Relaxed structures from a DFT study of interstitial H at the coincidence interface of Si-terminated NiSi2(111) with Ta-terminated WC-type TaN(0001)

They can include metastable forms and reference structures, such as a clean host or a free molecule. Learned potentials proposed many of the starting structures, and made any amorphous part.

A slab (HN36Ni35Si70Ta48), relaxed in r2SCAN with the first 45 atoms held:
190
Lattice="9.52 3.2978 0 -7.616 6.5957 0 0 0 37.73" pbc="T T F"
N -1.901 5.497 13.609
N 4.792 1.668 13.718
N -0.963 2.733 13.705
N 0.956 4.913 13.718
N -4.764 6.067 13.705
N 5.685 6.612 13.718
N 0.023 7.691 13.705
N 0.003 0 13.788
N 1.926 2.192 13.76
N 6.664 3.868 13.76
N 3.811 4.398 13.818
N 2.843 7.133 13.76
Ta -2.244 3.912 15.079
Ta -0.357 5.992 15.079
Ta -3.102 6.586 15.079
Ta 6.405 2.235 15.177
Ta 0.641 3.232 15.177
Ta 4.386 7.726 15.177
Ta -1.255 1.158 15.26
Ta 3.573 2.709 15.299
Ta 5.392 5.036 15.299
Ta 2.468 5.448 15.299
Ta -5.982 7.107 15.26
Ta 1.534 8.226 15.26
Si 0.003 0 17.331
Si 5.538 3.339 17.341
Si 2.03 3.431 17.341
Si 3.864 6.423 17.341
Si -1.952 3.1 17.37
Si -3.952 6.74 17.37
Si 0.2 6.652 17.37
Ni -1.901 5.497 17.716
Ni 0.037 2.179 18.001
Ni -5.744 5.477 18.001
Ni 0.003 8.835 18.001
Ni 3.757 2.242 18.319
Ni 5.705 5.429 18.319
Ni 1.97 5.522 18.319
Si -3.797 4.417 18.76
Si -0.018 4.395 18.76
Si -1.888 7.679 18.76
Si 1.878 1.1 18.882
Si 7.633 4.373 18.882
Si 1.921 7.72 18.882
Si 3.811 4.398 19.055
Ta 1.588 0.551 6.508
Ta -1.267 1.099 6.508
Ta 6.349 2.201 6.506
Ta 3.493 2.751 6.51
Ta 0.638 3.298 6.506
Ta -2.22 3.847 6.499
Ta -5.076 4.398 6.506
Ta 5.396 4.947 6.51
Ta 2.542 5.497 6.51
Ta -0.313 6.048 6.499
Ta -3.172 6.598 6.499
Ta 1.59 8.246 6.509
N 0.003 0.001 7.982
N 4.762 1.654 7.977
N 1.908 2.199 7.982
N -0.948 2.747 7.976
N 6.666 3.85 7.982
N 3.811 4.398 7.985
N 0.958 4.946 7.977
N -1.901 5.498 7.967
N -4.76 6.048 7.976
N 5.712 6.595 7.977
N 2.858 7.145 7.982
N 0.004 7.698 7.976
Ta 1.588 0.551 9.402
Ta -1.267 1.099 9.402
Ta 6.35 2.202 9.396
Ta 3.494 2.751 9.405
Ta 0.639 3.297 9.396
Ta -2.22 3.846 9.383
Ta -5.077 4.397 9.396
Ta 5.395 4.947 9.405
Ta 2.543 5.496 9.406
Ta -0.312 6.047 9.383
Ta -3.172 6.599 9.383
Ta 1.59 8.246 9.402
N 4.764 1.66 10.844
N -0.948 2.742 10.842
N 0.963 4.942 10.844
N -1.901 5.497 10.819
N -4.764 6.049 10.842
N 5.706 6.593 10.844
N 0.008 7.701 10.842
N 0.003 0.001 10.861
N 1.912 2.198 10.858
N 6.666 3.854 10.858
N 3.811 4.398 10.869
N 2.855 7.143 10.858
Ta 1.588 0.554 12.314
Ta 6.357 2.21 12.295
Ta 3.499 2.755 12.327
Ta 0.643 3.287 12.295
Ta -2.226 3.841 12.256
Ta 8.251 4.394 12.314
Ta 5.39 4.949 12.327
Ta 2.543 5.489 12.327
Ta -0.304 6.044 12.256
Ta -3.173 6.607 12.256
Ta 4.433 7.697 12.295
Ta 1.593 8.245 12.315
Si -1.9 5.495 20.216
Si 0.002 2.196 20.357
Si -5.709 5.498 20.357
Si 0.006 8.794 20.358
Si 3.803 2.22 20.546
Si 1.93 5.492 20.545
Si 5.7 5.477 20.546
Ni -3.797 4.437 21.149
Ni -1.868 7.666 21.147
Ni 1.874 1.078 21.219
Ni -0.037 4.38 21.15
Ni 7.653 4.378 21.219
Ni 1.907 7.732 21.22
Ni 3.81 4.396 21.387
Si -1.917 3.299 21.97
Si 1.874 3.285 21.998
Si 5.74 3.272 21.995
Si -7.613 6.594 22.035
Si -3.795 6.606 21.966
Si 0.009 6.579 21.966
Si 3.82 6.628 21.999
Si 1.894 1.084 23.549
Si -3.798 4.419 23.506
Si -0.019 4.387 23.506
Si 7.639 4.392 23.549
Si -1.882 7.676 23.504
Si 1.904 7.712 23.549
Si 3.811 4.396 23.642
Ni -1.918 3.296 24.311
Ni 1.876 3.285 24.328
Ni 5.739 3.274 24.323
Ni -3.798 6.608 24.306
Ni 0.014 6.578 24.306
Ni 3.818 6.626 24.334
Ni -7.614 6.593 24.373
Si -0.019 2.198 25.123
Si 3.808 2.2 25.098
Si -5.7 5.512 25.122
Si -1.903 5.497 25.093
Si 1.909 5.493 25.101
Si 5.713 5.489 25.101
Si 0.008 8.773 25.118
Si -3.806 6.592 26.646
Si 0.006 6.589 26.645
Si -1.906 3.298 26.652
Si 1.894 3.29 26.664
Si 5.719 3.289 26.658
Si 3.812 6.604 26.667
Si 1.903 9.891 26.687
Ni -0.01 2.199 27.449
Ni 3.808 2.191 27.421
Ni -1.899 5.499 27.418
Ni 1.908 5.492 27.431
Ni 5.714 5.489 27.431
Ni -0.003 8.779 27.441
Ni -5.705 5.501 27.453
Si 1.901 1.103 28.228
Si -3.8 4.394 28.205
Si -0.002 4.396 28.224
Si 3.809 4.389 28.203
Si 7.614 4.387 28.228
Si -1.907 7.688 28.224
Si 1.907 7.691 28.211
Si -0.002 2.192 29.815
Si 3.806 2.18 29.794
Si -5.707 5.487 29.837
Si -1.891 5.491 29.792
Si 1.91 5.491 29.826
Si 5.712 5.49 29.825
Si -0.005 8.789 29.803
Ni 1.902 1.094 30.514
Ni -3.788 4.396 30.467
Ni 0.004 4.391 30.51
Ni 3.81 4.373 30.465
Ni 7.616 4.389 30.514
Ni -1.905 7.686 30.51
Ni 1.894 7.694 30.473
Si -1.907 3.299 31.223
Si 1.917 3.295 31.219
Si 5.701 3.293 31.217
Si -3.806 6.577 31.223
Si 0.01 6.596 31.223
Si 1.9 9.876 31.225
Si 3.813 6.587 31.259
H 3.815 6.589 32.75

A slab (HN36Ni35Si70Ta48), relaxed in r2SCAN with the first 45 atoms held:
190
Lattice="9.52 3.2978 0 -7.616 6.5957 0 0 0 37.73" pbc="T T F"
N -1.901 5.497 13.609
N 4.792 1.668 13.718
N -0.963 2.733 13.705
N 0.956 4.913 13.718
N -4.764 6.067 13.705
N 5.685 6.612 13.718
N 0.023 7.691 13.705
N 0.003 0 13.788
N 1.926 2.192 13.76
N 6.664 3.868 13.76
N 3.811 4.398 13.818
N 2.843 7.133 13.76
Ta -2.244 3.912 15.079
Ta -0.357 5.992 15.079
Ta -3.102 6.586 15.079
Ta 6.405 2.235 15.177
Ta 0.641 3.232 15.177
Ta 4.386 7.726 15.177
Ta -1.255 1.158 15.26
Ta 3.573 2.709 15.299
Ta 5.392 5.036 15.299
Ta 2.468 5.448 15.299
Ta -5.982 7.107 15.26
Ta 1.534 8.226 15.26
Si 0.003 0 17.331
Si 5.538 3.339 17.341
Si 2.03 3.431 17.341
Si 3.864 6.423 17.341
Si -1.952 3.1 17.37
Si -3.952 6.74 17.37
Si 0.2 6.652 17.37
Ni -1.901 5.497 17.716
Ni 0.037 2.179 18.001
Ni -5.744 5.477 18.001
Ni 0.003 8.835 18.001
Ni 3.757 2.242 18.319
Ni 5.705 5.429 18.319
Ni 1.97 5.522 18.319
Si -3.797 4.417 18.76
Si -0.018 4.395 18.76
Si -1.888 7.679 18.76
Si 1.878 1.1 18.882
Si 7.633 4.373 18.882
Si 1.921 7.72 18.882
Si 3.811 4.398 19.055
Ta 1.588 0.552 6.509
Ta -1.267 1.099 6.509
Ta 6.35 2.201 6.506
Ta 3.493 2.751 6.511
Ta 0.638 3.298 6.506
Ta -2.22 3.847 6.499
Ta -5.076 4.398 6.506
Ta 5.396 4.947 6.511
Ta 2.543 5.497 6.511
Ta -0.313 6.048 6.499
Ta -3.172 6.598 6.499
Ta 1.59 8.246 6.509
N 0.003 0.001 7.983
N 4.762 1.654 7.977
N 1.908 2.199 7.982
N -0.948 2.747 7.976
N 6.666 3.85 7.982
N 3.811 4.398 7.986
N 0.958 4.946 7.977
N -1.901 5.498 7.968
N -4.76 6.048 7.976
N 5.712 6.595 7.977
N 2.858 7.145 7.982
N 0.004 7.698 7.976
Ta 1.588 0.551 9.402
Ta -1.267 1.099 9.402
Ta 6.35 2.202 9.396
Ta 3.494 2.751 9.406
Ta 0.639 3.297 9.396
Ta -2.22 3.846 9.383
Ta -5.077 4.397 9.396
Ta 5.395 4.947 9.406
Ta 2.543 5.496 9.406
Ta -0.312 6.047 9.383
Ta -3.172 6.599 9.383
Ta 1.59 8.246 9.402
N 4.764 1.659 10.845
N -0.948 2.742 10.843
N 0.962 4.942 10.845
N -1.901 5.497 10.819
N -4.764 6.049 10.843
N 5.706 6.593 10.845
N 0.008 7.701 10.842
N 0.003 0.001 10.862
N 1.912 2.198 10.859
N 6.666 3.853 10.858
N 3.811 4.398 10.869
N 2.855 7.143 10.858
Ta 1.588 0.554 12.315
Ta 6.357 2.21 12.296
Ta 3.499 2.755 12.328
Ta 0.643 3.287 12.296
Ta -2.226 3.841 12.256
Ta 8.251 4.394 12.315
Ta 5.39 4.949 12.328
Ta 2.543 5.489 12.328
Ta -0.304 6.044 12.256
Ta -3.173 6.607 12.256
Ta 4.433 7.697 12.296
Ta 1.593 8.245 12.315
Si -1.9 5.494 20.216
Si 0.003 2.193 20.358
Si -5.708 5.496 20.357
Si 0.008 8.791 20.357
Si 3.804 2.218 20.545
Si 1.932 5.49 20.546
Si 5.702 5.475 20.546
Ni -3.797 4.436 21.15
Ni -0.036 4.379 21.148
Ni -1.867 7.665 21.149
Ni 1.876 1.075 21.219
Ni 7.654 4.374 21.219
Ni 1.909 7.729 21.22
Ni 3.814 4.393 21.386
Si -1.915 3.295 21.967
Si 1.876 3.283 21.995
Si 5.742 3.269 21.998
Si -7.612 6.591 22.035
Si -3.793 6.604 21.968
Si 0.01 6.577 21.967
Si 3.821 6.625 21.998
Si 1.898 1.078 23.549
Si -3.797 4.415 23.506
Si -0.018 4.383 23.505
Si 7.641 4.385 23.548
Si -1.88 7.672 23.505
Si 3.815 4.391 23.642
Si 1.906 7.707 23.55
Ni -1.917 3.289 24.306
Ni 1.879 3.28 24.323
Ni 5.742 3.268 24.332
Ni -3.793 6.604 24.311
Ni 0.014 6.575 24.306
Ni 3.82 6.62 24.329
Ni 1.909 9.887 24.373
Si -0.016 2.195 25.119
Si 3.807 2.195 25.101
Si -5.697 5.506 25.123
Si -1.899 5.488 25.094
Si 1.911 5.488 25.098
Si 5.714 5.486 25.102
Si 0.014 8.768 25.122
Si -1.905 3.284 26.646
Si 0.003 6.585 26.646
Si 1.901 3.285 26.658
Si 5.725 3.279 26.667
Si -3.799 6.587 26.651
Si 3.814 6.597 26.665
Si 1.909 9.885 26.686
Ni -0.002 2.197 27.441
Ni 3.809 2.188 27.432
Ni -5.698 5.494 27.448
Ni -1.897 5.479 27.418
Ni 1.906 5.487 27.421
Ni 5.715 5.483 27.432
Ni 0.008 8.773 27.453
Si 1.905 1.093 28.228
Si -3.801 4.386 28.224
Si 0.004 4.389 28.224
Si 3.809 4.387 28.204
Si 7.62 4.383 28.211
Si -1.902 7.676 28.206
Si 1.917 7.682 28.227
Si 0.013 2.185 29.803
Si 3.818 2.182 29.826
Si -5.702 5.481 29.814
Si -1.899 5.467 29.792
Si 1.903 5.486 29.794
Si 5.719 5.473 29.827
Si 0.004 8.774 29.836
Ni 1.911 1.083 30.513
Ni -3.801 4.377 30.509
Ni 0.007 4.381 30.51
Ni 3.8 4.387 30.467
Ni 7.634 4.385 30.474
Ni -1.9 7.657 30.467
Ni 1.915 7.679 30.512
Si -1.896 3.269 31.222
Si 1.919 3.29 31.218
Si -3.792 6.578 31.223
Si -0.004 6.583 31.223
Si 3.812 6.567 31.219
Si 1.904 9.885 31.224
Si 5.715 3.277 31.26
H 5.71 3.277 32.751
